Relaxed point defects in InBiTe (Pnma)

Each is one defect in a periodic cell, named by the atoms that it adds and removes. Nearby atoms may have rearranged, and its site needn't be the most stable one. Unless it was free, the lattice is the bulk crystal's, which may come from another functional.

One In vacancy (Bi24In23Te24), relaxed in r2SCAN+rVV10:
71
Lattice="-7.9529 0 12.085 0 0 -24.17 15.9058 -13.1085 -12.085" pbc="T T T"
Te 11.623 -9.824 -32.038
In 13.279 -12.016 -31.199
In 10.821 -9.818 -29.203
Te 12.457 -12.016 -28.359
Te 8.398 -7.619 -25.953
Te 8.559 -12.016 -25.927
Bi 11.714 -9.706 -25.303
In 6.888 -9.855 -24.928
Bi 10.472 -12.016 -23.656
Bi 4.167 -7.684 -23.108
In 9.214 -7.618 -23.093
Te 7.74 -9.833 -22.222
Te -0.213 -1.09 -22.222
Te 11.694 -9.867 -20.034
Te 3.689 -5.441 -19.988
Bi 8.197 -12.016 -19.273
Bi 8.2 -7.638 -19.199
Bi 0.247 -3.286 -19.199
In 13.335 -12.016 -19.091
In 5.329 -7.636 -19.133
In 10.79 -9.85 -17.224
In 2.844 -5.446 -17.16
Bi 7.921 -9.851 -17.114
Bi -0.032 -1.073 -17.114
Bi -0.027 -5.45 -17.046
Te 12.423 -12.016 -16.293
Te 4.509 -7.614 -16.302
Te 8.335 -12.016 -13.875
Te 8.254 -7.745 -13.884
Te 0.301 -3.179 -13.884
Bi -4.192 -1.218 -13.218
Bi 11.97 -9.866 -13.144
Bi 3.865 -5.434 -13.125
In -1.218 -5.452 -13.017
In 6.622 -9.929 -12.911
In -1.331 -0.995 -12.911
In 9.28 -12.016 -11.086
In 9.241 -7.708 -11.117
In 1.288 -3.216 -11.117
Bi 12.154 -12.016 -10.994
Bi 4.136 -7.62 -11.024
Bi -3.817 -3.304 -11.024
Te 7.615 -9.876 -10.153
Te -0.347 -5.382 -10.201
Te -0.338 -1.047 -10.153
Te 3.689 -5.482 -7.903
Te -4.212 -1.057 -7.949
Bi 8.255 -12.016 -7.013
In 5.334 -7.665 -7.026
Bi 8.211 -7.658 -7.048
In -2.619 -3.259 -7.026
Bi 0.258 -3.266 -7.048
In 2.844 -5.478 -5.075
In -5.116 -1.074 -5.139
Bi -0.027 -5.473 -4.961
Bi 7.948 -9.823 -4.908
Bi -0.004 -1.101 -4.908
Te 4.464 -7.678 -4.211
Te -3.489 -3.246 -4.211
Te 0.445 -3.305 -1.783
Bi -3.936 -1.057 -1.059
Bi 3.865 -5.49 -1.04
In -1.218 -5.471 -0.931
In -1.065 -1.069 -0.758
In 1.261 -3.306 1.077
Bi -3.785 -3.24 1.062
Te -0.347 -5.542 1.884
Te -4.282 -1.099 4.217
In -2.624 -3.287 5.037
In -5.085 -1.106 7.052
Te -3.444 -3.31 7.868
